Relaxed structures from a DFT study of In on Ru's site at the prismatic ⟨a⟩ edge dislocation in Ru (P63/mmc)

They can include metastable forms and reference structures, such as a clean host or a free molecule. Learned potentials proposed many of the starting structures, and made any amorphous part.

The defect in the dipole's cell (InRu647), relaxed in PBEsol with the first 430 atoms held:
648
Lattice="36.5623 0 0 1.2785 27.9945 0 0 0 8.4954" pbc="T T T"
Ru 24.765 1.202 0.001
Ru 27.54 1.221 0.001
Ru 21.99 1.262 0.001
Ru 30.333 1.317 0.001
Ru 19.19 1.385 0.001
Ru 33.139 1.44 0.001
Ru 16.396 1.511 0.001
Ru 13.59 1.647 0.001
Ru 35.95 1.571 0.001
Ru 10.767 1.772 0.001
Ru 26.142 3.534 0.001
Ru 20.654 3.629 0.001
Ru 23.401 3.554 0.001
Ru 28.887 3.576 0.001
Ru 17.89 3.741 0.001
Ru 31.65 3.666 0.001
Ru 34.426 3.784 0.001
Ru 0.657 3.914 0.001
Ru 15.121 3.865 0.001
Ru 12.313 3.998 0.001
Ru 3.474 4.056 0.001
Ru 9.509 4.143 0.001
Ru 6.395 4.243 0.001
Ru 22.066 5.915 0.001
Ru 24.777 5.869 0.001
Ru 27.488 5.876 0.001
Ru 30.207 5.932 0.001
Ru 19.352 6 0.001
Ru 32.933 6.026 0.001
Ru 16.627 6.112 0.001
Ru 35.669 6.143 0.001
Ru 13.882 6.231 0.001
Ru 1.887 6.271 0.001
Ru 4.671 6.44 0
Ru 8.126 6.424 0.002
Ru 11.076 6.373 0.001
Ru 23.445 8.224 0.001
Ru 26.122 8.202 0.002
Ru 28.802 8.229 0.001
Ru 20.774 8.295 0.001
Ru 31.477 8.304 0.001
Ru 18.115 8.397 0.001
Ru 34.137 8.417 0.001
Ru 15.479 8.521 0.001
Ru 36.764 8.554 0.001
Ru 2.775 8.739 0.001
Ru 12.884 8.674 0.001
Ru 5.314 8.927 0
Ru 10.343 8.872 0.001
Ru 7.816 8.973 0
Ru 24.787 10.545 0.002
Ru 27.44 10.544 0.001
Ru 22.142 10.601 0.001
Ru 30.089 10.6 0.002
Ru 19.509 10.702 0.001
Ru 32.725 10.705 0.001
Ru 16.89 10.828 0.001
Ru 35.343 10.842 0.001
Ru 1.378 11.002 0.001
Ru 14.286 10.968 0.001
Ru 11.699 11.111 0
Ru 23.478 12.915 0.002
Ru 26.106 12.871 0.002
Ru 28.738 12.902 0.002
Ru 20.863 13.015 0.002
Ru 31.356 13.002 0.001
Ru 18.256 13.143 0.001
Ru 33.964 13.14 0.001
Ru 15.657 13.281 0.001
Ru 24.801 15.219 0.002
Ru 27.408 15.195 0.002
Ru 22.201 15.318 0.001
Ru 30.01 15.296 0.002
Ru 32.605 15.429 0.001
Ru 19.609 15.453 0.001
Ru 17.01 15.596 0.001
Ru 26.113 17.502 0.002
Ru 23.556 17.621 0.002
Ru 28.656 17.57 0.002
Ru 31.23 17.734 0.002
Ru 20.979 17.776 0.001
Ru 18.384 17.911 0.001
Ru 24.909 19.923 0.001
Ru 22.401 20.035 0.002
Ru 27.337 19.977 0.003
Ru 29.827 19.96 0.001
Ru 19.825 20.2 0.001
Ru 32.367 20.16 0.001
Ru 17.189 20.329 0.001
Ru 24.338 22.386 0.001
Ru 27.632 22.355 0.001
Ru 30.596 22.431 0.001
Ru 21.509 22.469 0.001
Ru 18.721 22.591 0.001
Ru 26.011 24.479 0.002
Ru 28.972 24.601 0.001
Ru 23.066 24.681 0.001
Ru 20.261 24.809 0.001
Ru 31.834 24.757 0.001
Ru 17.467 24.945 0.001
Ru 24.633 26.893 0.001
Ru 27.444 26.863 0.001
Ru 21.782 27.03 0.001
Ru 30.282 26.962 0.001
Ru 33.114 27.098 0.001
Ru 18.981 27.157 0.001
Ru 16.175 27.292 0.001
Ru 26.152 0.435 2.125
Ru 23.372 0.461 2.125
Ru 28.958 0.516 2.125
Ru 20.559 0.578 2.125
Ru 31.766 0.639 2.125
Ru 17.763 0.703 2.125
Ru 14.957 0.839 2.125
Ru 34.579 0.771 2.125
Ru 12.157 0.965 2.125
Ru 22.014 2.82 2.125
Ru 24.768 2.768 2.125
Ru 27.522 2.782 2.125
Ru 19.245 2.928 2.125
Ru 30.288 2.863 2.125
Ru 16.472 3.05 2.125
Ru 33.07 2.978 2.125
Ru 35.86 3.106 2.125
Ru 2.108 3.243 2.125
Ru 13.678 3.187 2.125
Ru 10.872 3.315 2.124
Ru 4.968 3.399 2.125
Ru 7.934 3.515 2.124
Ru 23.413 5.112 2.125
Ru 26.134 5.093 2.125
Ru 28.861 5.13 2.125
Ru 20.689 5.183 2.125
Ru 31.595 5.213 2.125
Ru 17.957 5.288 2.125
Ru 34.339 5.323 2.125
Ru 0.541 5.446 2.125
Ru 15.217 5.404 2.125
Ru 12.43 5.527 2.125
Ru 3.346 5.568 2.125
Ru 6.318 5.638 2.125
Ru 9.603 5.611 2.124
Ru 24.779 7.427 2.125
Ru 27.469 7.432 2.125
Ru 22.092 7.472 2.125
Ru 30.161 7.484 2.125
Ru 19.414 7.556 2.125
Ru 32.845 7.577 2.125
Ru 16.748 7.666 2.125
Ru 35.508 7.695 2.125
Ru 1.57 7.84 2.125
Ru 14.112 7.795 2.125
Ru 4.108 8.04 2.125
Ru 6.596 8.019 2.122
Ru 11.534 7.96 2.124
Ru 9.025 8.075 2.125
Ru 23.453 9.779 2.125
Ru 26.115 9.755 2.125
Ru 28.778 9.782 2.125
Ru 20.803 9.855 2.125
Ru 31.433 9.858 2.125
Ru 18.169 9.961 2.125
Ru 34.069 9.974 2.125
Ru 15.552 10.085 2.125
Ru 36.681 10.11 2.125
Ru 12.957 10.219 2.124
Ru 2.706 10.267 2.124
Ru 10.38 10.374 2.124
Ru 24.786 12.099 2.125
Ru 27.429 12.095 2.126
Ru 22.152 12.162 2.125
Ru 30.068 12.155 2.125
Ru 19.533 12.269 2.125
Ru 32.691 12.267 2.125
Ru 16.926 12.399 2.125
Ru 35.298 12.409 2.125
Ru 14.328 12.541 2.125
Ru 26.103 14.41 2.126
Ru 28.726 14.444 2.126
Ru 23.483 14.462 2.125
Ru 20.877 14.573 2.125
Ru 31.336 14.554 2.125
Ru 18.28 14.714 2.125
Ru 33.936 14.703 2.125
Ru 15.679 14.852 2.125
Ru 27.396 16.73 2.126
Ru 24.816 16.764 2.125
Ru 29.973 16.85 2.126
Ru 22.238 16.884 2.125
Ru 19.65 17.027 2.125
Ru 32.559 16.998 2.125
Ru 17.046 17.167 2.125
Ru 26.119 19.024 2.126
Ru 23.592 19.123 2.125
Ru 28.622 19.073 2.126
Ru 21.052 19.321 2.125
Ru 31.161 19.262 2.125
Ru 18.457 19.474 2.125
Ru 22.864 21.622 2.125
Ru 25.816 21.575 2.124
Ru 29.276 21.558 2.126
Ru 32.054 21.729 2.125
Ru 20.056 21.765 2.125
Ru 17.312 21.883 2.125
Ru 27.551 23.753 2.124
Ru 24.431 23.853 2.125
Ru 30.466 23.945 2.125
Ru 21.627 23.997 2.125
Ru 18.818 24.131 2.125
Ru 26.044 26.086 2.125
Ru 23.173 26.223 2.125
Ru 28.871 26.155 2.125
Ru 20.35 26.348 2.125
Ru 31.738 26.294 2.125
Ru 17.544 26.485 2.125
Ru 24.765 1.202 4.249
Ru 27.54 1.221 4.249
Ru 21.99 1.262 4.249
Ru 30.333 1.317 4.249
Ru 19.19 1.385 4.249
Ru 33.139 1.44 4.249
Ru 16.396 1.511 4.249
Ru 13.59 1.647 4.249
Ru 35.95 1.571 4.249
Ru 10.767 1.772 4.249
Ru 26.142 3.534 4.249
Ru 20.654 3.629 4.249
Ru 23.401 3.554 4.249
Ru 28.887 3.576 4.249
Ru 17.89 3.741 4.249
Ru 31.65 3.666 4.249
Ru 34.426 3.784 4.249
Ru 0.657 3.914 4.249
Ru 15.121 3.864 4.249
Ru 12.313 3.998 4.249
Ru 3.474 4.056 4.248
Ru 9.509 4.143 4.249
Ru 6.395 4.243 4.249
Ru 22.066 5.915 4.249
Ru 24.777 5.869 4.249
Ru 27.488 5.876 4.249
Ru 30.207 5.932 4.249
Ru 19.352 6 4.249
Ru 32.933 6.026 4.249
Ru 16.627 6.112 4.249
Ru 35.669 6.143 4.249
Ru 13.882 6.231 4.248
Ru 1.887 6.271 4.248
Ru 4.671 6.439 4.248
Ru 8.126 6.424 4.25
Ru 11.076 6.373 4.249
Ru 23.445 8.224 4.249
Ru 26.122 8.202 4.249
Ru 28.802 8.229 4.249
Ru 20.774 8.295 4.249
Ru 31.477 8.304 4.249
Ru 18.115 8.397 4.249
Ru 34.137 8.417 4.249
Ru 15.479 8.521 4.249
Ru 36.764 8.554 4.249
Ru 2.775 8.739 4.248
Ru 12.884 8.674 4.248
Ru 5.314 8.927 4.248
Ru 10.343 8.872 4.249
Ru 7.816 8.973 4.247
Ru 24.787 10.545 4.249
Ru 27.44 10.544 4.249
Ru 22.142 10.601 4.249
Ru 30.089 10.6 4.249
Ru 19.509 10.702 4.249
Ru 32.725 10.705 4.249
Ru 16.89 10.828 4.249
Ru 35.343 10.842 4.249
Ru 1.378 11.002 4.248
Ru 14.286 10.968 4.249
Ru 11.699 11.111 4.248
Ru 23.478 12.915 4.249
Ru 26.106 12.871 4.249
Ru 28.738 12.902 4.249
Ru 20.863 13.015 4.249
Ru 31.356 13.002 4.249
Ru 18.256 13.143 4.249
Ru 33.964 13.14 4.249
Ru 15.657 13.281 4.249
Ru 24.801 15.219 4.25
Ru 27.408 15.195 4.249
Ru 22.201 15.318 4.249
Ru 30.01 15.296 4.249
Ru 32.605 15.429 4.249
Ru 19.609 15.453 4.249
Ru 17.01 15.596 4.249
Ru 26.113 17.502 4.25
Ru 23.556 17.621 4.249
Ru 28.656 17.57 4.25
Ru 31.23 17.734 4.249
Ru 20.979 17.776 4.249
Ru 18.384 17.911 4.249
Ru 24.909 19.923 4.249
Ru 22.401 20.035 4.249
Ru 29.827 19.96 4.249
Ru 19.825 20.2 4.249
Ru 32.367 20.16 4.249
Ru 17.189 20.329 4.249
Ru 24.338 22.386 4.249
Ru 27.632 22.355 4.248
Ru 30.596 22.431 4.249
Ru 21.509 22.469 4.249
Ru 18.721 22.591 4.249
Ru 26.011 24.479 4.25
Ru 28.972 24.601 4.249
Ru 23.066 24.681 4.249
Ru 20.261 24.809 4.249
Ru 31.834 24.757 4.249
Ru 17.467 24.945 4.249
Ru 24.633 26.893 4.249
Ru 27.444 26.863 4.249
Ru 21.782 27.03 4.249
Ru 30.282 26.962 4.249
Ru 33.114 27.098 4.249
Ru 18.981 27.157 4.249
Ru 16.175 27.292 4.249
Ru 27.337 19.977 4.251
Ru 26.152 0.435 6.373
Ru 23.372 0.461 6.373
Ru 28.958 0.516 6.373
Ru 20.559 0.578 6.373
Ru 31.766 0.639 6.373
Ru 17.763 0.703 6.373
Ru 14.957 0.839 6.372
Ru 34.579 0.771 6.373
Ru 12.157 0.965 6.373
Ru 22.014 2.82 6.373
Ru 24.768 2.768 6.373
Ru 27.522 2.782 6.373
Ru 19.245 2.928 6.373
Ru 30.288 2.863 6.373
Ru 16.472 3.05 6.373
Ru 33.07 2.978 6.373
Ru 35.86 3.106 6.372
Ru 2.108 3.243 6.372
Ru 13.678 3.187 6.373
Ru 10.872 3.315 6.372
Ru 4.968 3.399 6.372
Ru 7.934 3.515 6.372
Ru 23.413 5.112 6.373
Ru 26.134 5.093 6.373
Ru 28.861 5.13 6.373
Ru 20.689 5.183 6.373
Ru 31.595 5.213 6.373
Ru 17.957 5.288 6.373
Ru 34.339 5.323 6.372
Ru 0.541 5.446 6.372
Ru 15.217 5.404 6.373
Ru 12.43 5.527 6.373
Ru 3.346 5.568 6.373
Ru 6.318 5.638 6.373
Ru 9.602 5.611 6.372
Ru 24.779 7.427 6.373
Ru 27.469 7.432 6.373
Ru 22.092 7.472 6.373
Ru 30.161 7.484 6.373
Ru 19.414 7.556 6.373
Ru 32.845 7.577 6.372
Ru 16.748 7.666 6.373
Ru 35.508 7.695 6.373
Ru 1.57 7.84 6.373
Ru 14.112 7.795 6.372
Ru 4.108 8.04 6.372
Ru 6.596 8.019 6.37
Ru 11.534 7.96 6.372
Ru 9.025 8.075 6.372
Ru 23.453 9.779 6.373
Ru 26.115 9.755 6.373
Ru 28.778 9.782 6.373
Ru 20.803 9.855 6.373
Ru 31.433 9.858 6.373
Ru 18.169 9.961 6.373
Ru 34.069 9.974 6.373
Ru 15.552 10.085 6.372
Ru 36.681 10.11 6.372
Ru 12.957 10.219 6.372
Ru 2.706 10.267 6.372
Ru 10.38 10.374 6.372
Ru 24.786 12.099 6.373
Ru 27.429 12.095 6.373
Ru 22.152 12.162 6.373
Ru 30.068 12.155 6.373
Ru 19.533 12.269 6.373
Ru 32.691 12.267 6.373
Ru 16.926 12.399 6.372
Ru 35.298 12.409 6.372
Ru 14.328 12.541 6.372
Ru 26.103 14.41 6.373
Ru 28.726 14.444 6.373
Ru 23.483 14.462 6.373
Ru 20.877 14.573 6.373
Ru 31.336 14.554 6.373
Ru 18.28 14.714 6.372
Ru 33.936 14.703 6.373
Ru 15.679 14.852 6.372
Ru 27.396 16.73 6.373
Ru 24.816 16.764 6.373
Ru 29.973 16.85 6.373
Ru 22.238 16.884 6.373
Ru 19.65 17.027 6.373
Ru 32.559 16.998 6.373
Ru 17.046 17.167 6.372
Ru 26.119 19.024 6.374
Ru 23.592 19.123 6.373
Ru 28.622 19.073 6.373
Ru 21.052 19.321 6.373
Ru 31.161 19.262 6.373
Ru 18.457 19.474 6.373
Ru 22.864 21.622 6.372
Ru 25.816 21.575 6.371
Ru 29.276 21.558 6.373
Ru 32.054 21.729 6.372
Ru 20.056 21.765 6.373
Ru 17.312 21.883 6.372
Ru 27.551 23.753 6.372
Ru 24.431 23.853 6.372
Ru 30.466 23.945 6.373
Ru 21.627 23.997 6.372
Ru 18.818 24.131 6.372
Ru 26.044 26.086 6.373
Ru 23.173 26.223 6.373
Ru 28.871 26.155 6.373
Ru 20.35 26.348 6.372
Ru 31.738 26.294 6.373
Ru 17.544 26.485 6.372
Ru 2.201 1.707 0.001
Ru 5.069 1.846 0.001
Ru 7.899 1.911 0.001
Ru 3.964 11.148 0
Ru 9.12 11.23 0.001
Ru 6.54 11.265 0
Ru 36.561 13.295 0.001
Ru 2.598 13.44 0.001
Ru 13.06 13.42 0.001
Ru 5.21 13.548 0.001
Ru 10.455 13.529 0.001
Ru 7.835 13.581 0
Ru 35.199 15.588 0.001
Ru 1.243 15.727 0.001
Ru 14.405 15.724 0.001
Ru 3.864 15.834 0.001
Ru 11.787 15.829 0.001
Ru 6.507 15.899 0.001
Ru 9.155 15.888 0.001
Ru 33.815 17.889 0.001
Ru 15.77 18.033 0.001
Ru 36.426 18.023 0.001
Ru 2.497 18.135 0.002
Ru 13.137 18.138 0.001
Ru 5.152 18.189 0.002
Ru 7.828 18.215 0.002
Ru 10.49 18.211 0.001
Ru 34.986 20.303 0.001
Ru 1.081 20.422 0.002
Ru 14.529 20.438 0.001
Ru 3.75 20.519 0.002
Ru 11.855 20.523 0.002
Ru 6.467 20.567 0.002
Ru 9.184 20.575 0.002
Ru 33.398 22.554 0.002
Ru 15.983 22.707 0.001
Ru 36.155 22.678 0.002
Ru 2.342 22.786 0.002
Ru 13.256 22.814 0.002
Ru 5.052 22.887 0.002
Ru 7.828 22.924 0.002
Ru 10.526 22.884 0.002
Ru 34.639 24.895 0.002
Ru 37.425 25.023 0.002
Ru 3.643 25.145 0.002
Ru 14.696 25.068 0.001
Ru 6.416 25.223 0.002
Ru 9.178 25.238 0.002
Ru 11.93 25.178 0.002
Ru 35.922 27.229 0.002
Ru 2.168 27.364 0.002
Ru 13.381 27.418 0.002
Ru 4.981 27.486 0.002
Ru 10.572 27.539 0.001
Ru 7.787 27.566 0.002
Ru 0.825 0.904 2.125
Ru 3.659 1.041 2.124
Ru 6.497 1.138 2.125
Ru 9.309 1.104 2.125
Ru 5.28 10.428 2.124
Ru 7.823 10.493 2.124
Ru 1.33 12.569 2.124
Ru 3.925 12.701 2.125
Ru 11.736 12.676 2.124
Ru 6.529 12.799 2.125
Ru 9.136 12.775 2.124
Ru 36.532 14.856 2.124
Ru 2.577 14.989 2.126
Ru 13.075 14.978 2.124
Ru 5.197 15.089 2.123
Ru 7.831 15.12 2.123
Ru 10.461 15.073 2.126
Ru 35.153 17.155 2.125
Ru 1.205 17.289 2.126
Ru 14.43 17.291 2.124
Ru 3.841 17.387 2.121
Ru 9.155 17.44 2.12
Ru 11.8 17.39 2.126
Ru 6.496 17.451 2.121
Ru 33.732 19.444 2.125
Ru 15.824 19.597 2.125
Ru 36.355 19.581 2.127
Ru 2.447 19.693 2.121
Ru 5.106 19.749 2.061
Ru 13.17 19.698 2.127
Ru 7.844 19.776 2.059
Ru 10.505 19.77 2.12
Ru 34.83 21.855 2.126
Ru 14.588 21.994 2.125
Ru 37.562 21.974 2.124
Ru 3.729 22.065 2.121
Ru 9.161 22.125 2.121
Ru 11.878 22.082 2.124
Ru 6.449 22.162 2.058
Ru 33.282 24.086 2.125
Ru 36.071 24.216 2.126
Ru 2.284 24.336 2.124
Ru 16.05 24.254 2.125
Ru 5.042 24.434 2.121
Ru 10.543 24.445 2.124
Ru 13.288 24.367 2.126
Ru 7.805 24.476 2.12
Ru 34.551 26.429 2.125
Ru 14.75 26.611 2.125
Ru 37.361 26.56 2.126
Ru 3.6 26.689 2.127
Ru 11.951 26.734 2.126
Ru 6.399 26.783 2.127
Ru 9.179 26.801 2.127
Ru 2.203 1.706 4.249
Ru 5.069 1.845 4.249
Ru 7.897 1.91 4.249
Ru 3.964 11.149 4.248
Ru 9.12 11.231 4.248
Ru 6.541 11.266 4.248
Ru 36.562 13.297 4.249
Ru 2.598 13.439 4.249
Ru 13.06 13.422 4.248
Ru 5.208 13.547 4.248
Ru 10.455 13.528 4.249
Ru 7.836 13.581 4.248
Ru 35.199 15.589 4.249
Ru 1.241 15.724 4.249
Ru 14.404 15.725 4.249
Ru 3.869 15.849 4.249
Ru 11.789 15.826 4.248
Ru 6.507 15.896 4.249
Ru 9.15 15.903 4.249
Ru 33.816 17.888 4.249
Ru 15.768 18.033 4.249
Ru 36.423 18.021 4.249
Ru 2.499 18.139 4.249
Ru 13.14 18.136 4.249
Ru 5.134 18.157 4.25
Ru 7.845 18.184 4.249
Ru 10.487 18.215 4.249
Ru 34.986 20.303 4.249
Ru 1.096 20.419 4.25
Ru 14.53 20.438 4.249
Ru 3.712 20.515 4.25
Ru 11.84 20.52 4.25
In 6.469 20.577 4.25
Ru 9.222 20.572 4.25
Ru 33.399 22.553 4.249
Ru 15.982 22.707 4.249
Ru 36.153 22.677 4.25
Ru 13.258 22.812 4.249
Ru 10.527 22.885 4.25
Ru 34.641 24.895 4.249
Ru 37.423 25.024 4.25
Ru 3.655 25.137 4.25
Ru 14.695 25.068 4.249
Ru 9.165 25.229 4.25
Ru 11.931 25.179 4.249
Ru 35.923 27.229 4.249
Ru 2.167 27.364 4.25
Ru 13.38 27.418 4.249
Ru 4.979 27.49 4.25
Ru 10.573 27.538 4.249
Ru 7.789 27.57 4.25
Ru 2.341 22.789 4.25
Ru 5.031 22.919 4.25
Ru 7.848 22.959 4.25
Ru 6.415 25.215 4.25
Ru 0.825 0.904 6.373
Ru 3.659 1.04 6.374
Ru 6.497 1.138 6.374
Ru 9.309 1.104 6.373
Ru 5.28 10.428 6.372
Ru 7.823 10.493 6.372
Ru 1.33 12.568 6.373
Ru 3.926 12.701 6.372
Ru 11.736 12.676 6.372
Ru 6.529 12.799 6.372
Ru 9.136 12.774 6.371
Ru 36.532 14.856 6.373
Ru 2.577 14.989 6.371
Ru 13.075 14.977 6.373
Ru 5.197 15.09 6.374
Ru 7.831 15.12 6.375
Ru 10.461 15.073 6.371
Ru 35.153 17.155 6.374
Ru 1.206 17.289 6.372
Ru 14.43 17.291 6.373
Ru 3.841 17.387 6.378
Ru 9.155 17.44 6.377
Ru 11.8 17.389 6.372
Ru 6.497 17.451 6.377
Ru 33.732 19.444 6.373
Ru 15.824 19.597 6.373
Ru 36.355 19.581 6.372
Ru 2.447 19.692 6.378
Ru 5.107 19.748 6.439
Ru 13.17 19.698 6.371
Ru 7.844 19.775 6.439
Ru 10.505 19.77 6.379
Ru 34.83 21.855 6.373
Ru 14.588 21.994 6.373
Ru 37.562 21.974 6.375
Ru 3.729 22.064 6.379
Ru 9.161 22.125 6.379
Ru 11.878 22.082 6.375
Ru 6.449 22.161 6.443
Ru 33.282 24.086 6.373
Ru 36.071 24.216 6.373
Ru 2.284 24.336 6.376
Ru 16.05 24.254 6.373
Ru 5.042 24.433 6.379
Ru 10.542 24.446 6.376
Ru 13.288 24.367 6.373
Ru 7.805 24.475 6.38
Ru 34.551 26.429 6.373
Ru 14.75 26.611 6.373
Ru 37.361 26.56 6.373
Ru 3.6 26.689 6.372
Ru 11.951 26.734 6.373
Ru 6.399 26.783 6.372
Ru 9.179 26.801 6.372

The defect in the perfect supercell (InRu255), relaxed in PBEsol with the first 38 atoms held:
256
Lattice="21.528 0 0 10.764 18.6438 0 0 0 8.4954" pbc="T T T"
Ru 10.762 1.553 0
Ru 10.762 6.214 0
Ru 9.417 8.544 0
Ru 12.108 8.544 0
Ru 16.144 10.874 0
Ru 26.908 10.874 0
Ru 20.181 13.205 0
Ru 22.872 13.205 0
Ru 21.526 15.535 0
Ru 10.766 3.108 2.124
Ru 10.766 7.769 2.124
Ru 6.729 10.1 2.124
Ru 14.802 10.1 2.124
Ru 18.839 12.43 2.124
Ru 21.53 12.43 2.124
Ru 24.221 12.43 2.124
Ru 20.184 14.761 2.124
Ru 22.875 14.761 2.124
Ru 21.53 17.091 2.124
Ru 10.762 1.553 4.248
Ru 10.762 6.214 4.248
Ru 9.417 8.544 4.248
Ru 12.108 8.544 4.248
Ru 16.144 10.874 4.248
Ru 26.908 10.874 4.248
Ru 20.181 13.205 4.248
Ru 22.872 13.205 4.248
Ru 21.526 15.535 4.248
Ru 10.766 3.108 6.372
Ru 10.766 7.769 6.372
Ru 6.729 10.1 6.372
Ru 14.802 10.1 6.372
Ru 18.839 12.43 6.372
Ru 21.53 12.43 6.372
Ru 24.221 12.43 6.372
Ru 20.184 14.761 6.372
Ru 22.875 14.761 6.372
Ru 21.53 17.091 6.372
Ru 5.374 1.549 0
Ru 16.15 1.549 0.002
Ru 2.753 1.557 0.002
Ru 8.078 1.553 0
Ru 13.445 1.553 0.001
Ru 18.77 1.558 0.001
In 21.527 1.553 0.001
Ru 4.037 3.885 0
Ru 6.732 3.884 0.001
Ru 9.416 3.884 0
Ru 12.108 3.883 0.001
Ru 14.792 3.884 0.001
Ru 17.485 3.885 0.002
Ru 20.145 3.935 0.001
Ru 22.907 3.936 0.002
Ru 5.384 6.219 0.001
Ru 8.072 6.214 0
Ru 13.452 6.214 0.001
Ru 16.141 6.218 0.001
Ru 18.84 6.21 0.001
Ru 21.526 6.217 0.002
Ru 24.211 6.21 0
Ru 6.726 8.543 0
Ru 14.798 8.543 0.001
Ru 17.486 8.55 0.001
Ru 25.567 8.549 0
Ru 20.179 8.551 0.001
Ru 22.873 8.551 0
Ru 8.072 10.874 0.001
Ru 10.762 10.874 0.001
Ru 13.452 10.875 0.001
Ru 18.836 10.874 0.001
Ru 21.526 10.875 0
Ru 24.216 10.874 0
Ru 9.414 13.199 0.001
Ru 12.11 13.2 0.001
Ru 14.802 13.199 0
Ru 17.49 13.206 0.001
Ru 25.562 13.206 0
Ru 28.25 13.198 0.001
Ru 10.761 15.531 0.002
Ru 13.452 15.542 0.001
Ru 16.149 15.531 0.001
Ru 18.835 15.535 0
Ru 24.216 15.535 0.001
Ru 26.902 15.53 0.001
Ru 29.599 15.542 0.002
Ru 12.135 17.809 0.001
Ru 30.916 17.807 0.001
Ru 14.801 17.865 0.002
Ru 17.496 17.863 0
Ru 20.18 17.865 0
Ru 22.872 17.865 0
Ru 25.555 17.863 0.002
Ru 28.25 17.864 0
Ru 4.051 0.777 2.13
Ru 6.736 0.779 2.123
Ru 9.421 0.778 2.124
Ru 12.11 0.778 2.125
Ru 14.794 0.778 2.124
Ru 17.481 0.778 2.131
Ru 2.694 3.11 2.129
Ru 5.388 3.111 2.127
Ru 8.076 3.108 2.124
Ru 13.455 3.108 2.125
Ru 16.143 3.11 2.127
Ru 18.839 3.108 2.132
Ru 4.043 5.442 2.127
Ru 6.731 5.44 2.124
Ru 9.421 5.44 2.124
Ru 12.11 5.44 2.124
Ru 14.8 5.44 2.125
Ru 17.489 5.442 2.127
Ru 20.178 5.449 2.131
Ru 22.881 5.451 2.13
Ru 5.385 7.771 2.124
Ru 8.076 7.77 2.124
Ru 13.456 7.77 2.124
Ru 16.147 7.771 2.124
Ru 18.834 7.775 2.123
Ru 21.53 7.777 2.123
Ru 24.225 7.775 2.123
Ru 9.421 10.099 2.124
Ru 12.111 10.099 2.124
Ru 17.492 10.1 2.124
Ru 20.184 10.103 2.125
Ru 22.876 10.103 2.125
Ru 25.567 10.101 2.124
Ru 8.074 12.429 2.125
Ru 10.766 12.428 2.124
Ru 13.458 12.429 2.124
Ru 16.148 12.429 2.124
Ru 26.911 12.429 2.125
Ru 9.42 14.755 2.127
Ru 12.112 14.756 2.127
Ru 14.805 14.754 2.123
Ru 17.495 14.759 2.125
Ru 25.564 14.759 2.125
Ru 28.254 14.754 2.124
Ru 10.766 17.091 2.131
Ru 13.462 17.08 2.131
Ru 16.154 17.088 2.123
Ru 18.841 17.09 2.125
Ru 24.218 17.09 2.126
Ru 26.906 17.088 2.124
Ru 29.596 17.08 2.131
Ru 1.379 0.76 2.19
Ru 20.152 0.76 2.19
Ru 21.529 3.145 2.19
Ru 2.716 1.56 4.249
Ru 5.389 1.554 4.248
Ru 8.077 1.553 4.248
Ru 13.447 1.553 4.248
Ru 16.135 1.553 4.249
Ru 18.809 1.558 4.248
Ru 21.526 1.553 4.25
Ru 4.036 3.884 4.249
Ru 6.73 3.885 4.249
Ru 9.418 3.884 4.248
Ru 12.106 3.884 4.248
Ru 14.794 3.885 4.249
Ru 17.488 3.884 4.249
Ru 20.163 3.903 4.25
Ru 22.891 3.902 4.249
Ru 5.384 6.216 4.248
Ru 8.073 6.215 4.248
Ru 13.452 6.214 4.248
Ru 16.14 6.216 4.248
Ru 18.83 6.222 4.25
Ru 21.526 6.223 4.249
Ru 24.222 6.221 4.248
Ru 6.727 8.545 4.248
Ru 14.797 8.545 4.248
Ru 17.487 8.549 4.248
Ru 20.18 8.548 4.249
Ru 22.872 8.548 4.249
Ru 25.566 8.549 4.248
Ru 8.071 10.873 4.248
Ru 10.762 10.873 4.248
Ru 13.453 10.873 4.248
Ru 18.835 10.876 4.248
Ru 21.526 10.876 4.248
Ru 24.217 10.876 4.248
Ru 9.416 13.2 4.248
Ru 12.108 13.2 4.248
Ru 14.802 13.2 4.248
Ru 17.491 13.204 4.248
Ru 25.562 13.204 4.248
Ru 28.251 13.199 4.248
Ru 10.762 15.533 4.249
Ru 13.458 15.527 4.249
Ru 16.147 15.533 4.249
Ru 18.836 15.535 4.248
Ru 24.216 15.534 4.248
Ru 26.905 15.533 4.248
Ru 29.594 15.527 4.249
Ru 12.116 17.841 4.25
Ru 30.936 17.841 4.249
Ru 14.807 17.861 4.249
Ru 17.493 17.865 4.248
Ru 20.182 17.866 4.248
Ru 22.87 17.865 4.248
Ru 25.559 17.865 4.248
Ru 28.245 17.861 4.249
Ru 1.38 0.76 6.307
Ru 20.152 0.759 6.31
Ru 21.53 3.145 6.307
Ru 4.052 0.778 6.367
Ru 6.737 0.779 6.373
Ru 9.421 0.778 6.372
Ru 12.11 0.778 6.372
Ru 14.795 0.778 6.374
Ru 17.481 0.778 6.368
Ru 2.693 3.109 6.369
Ru 5.389 3.111 6.371
Ru 8.076 3.108 6.372
Ru 13.455 3.108 6.373
Ru 16.143 3.11 6.371
Ru 18.838 3.108 6.368
Ru 4.043 5.443 6.371
Ru 6.732 5.44 6.373
Ru 9.421 5.439 6.372
Ru 12.111 5.439 6.372
Ru 14.801 5.44 6.373
Ru 17.489 5.441 6.371
Ru 20.179 5.45 6.368
Ru 22.882 5.451 6.367
Ru 5.385 7.771 6.372
Ru 8.076 7.77 6.372
Ru 13.456 7.77 6.372
Ru 16.147 7.771 6.373
Ru 18.834 7.776 6.374
Ru 21.53 7.776 6.374
Ru 24.225 7.776 6.373
Ru 9.421 10.099 6.372
Ru 12.111 10.099 6.372
Ru 17.493 10.1 6.372
Ru 20.184 10.103 6.372
Ru 22.876 10.103 6.371
Ru 25.567 10.101 6.372
Ru 8.074 12.429 6.372
Ru 10.766 12.429 6.373
Ru 13.457 12.429 6.372
Ru 16.148 12.429 6.372
Ru 26.911 12.429 6.372
Ru 9.42 14.756 6.371
Ru 12.111 14.756 6.37
Ru 14.805 14.754 6.374
Ru 17.495 14.758 6.372
Ru 25.564 14.759 6.372
Ru 28.254 14.754 6.374
Ru 10.765 17.09 6.367
Ru 13.463 17.081 6.367
Ru 16.154 17.088 6.374
Ru 18.842 17.09 6.371
Ru 24.218 17.09 6.372
Ru 26.904 17.087 6.374
Ru 29.596 17.081 6.368
